Relaxed surfaces of SmPd2Pb (Pmma)

Miller indices refer to the conventional cell with roughly a = 5.6 Å, b = 4.3 Å, c = 7.2 Å. A slab's termination, or an adsorbate's site, needn't be the most stable one. Unless it was free, the lattice is the bulk crystal's, which may come from another functional.

A (001) slab (4 Pb, 8 Pd and 4 Sm atoms), relaxed in PBEsol:
16
Lattice="4.2219 0 0 0 5.6738 0 0 0 28.1972" pbc="T T F"
Pb 2.111 1.418 7.701
Sm 0 4.255 8.858
Pd 0 1.418 9.402
Pd 2.111 2.838 10.49
Pd 2.111 5.673 10.49
Pd 0 4.255 11.641
Sm 0 1.418 12.236
Pb 2.111 4.255 13.29
Pb 2.111 1.418 14.908
Sm 0 4.255 15.961
Pd 0 1.418 16.556
Pd 2.111 0.001 17.707
Pd 2.111 2.836 17.707
Pd 0 4.255 18.795
Sm 0 1.418 19.34
Pb 2.111 4.255 20.497
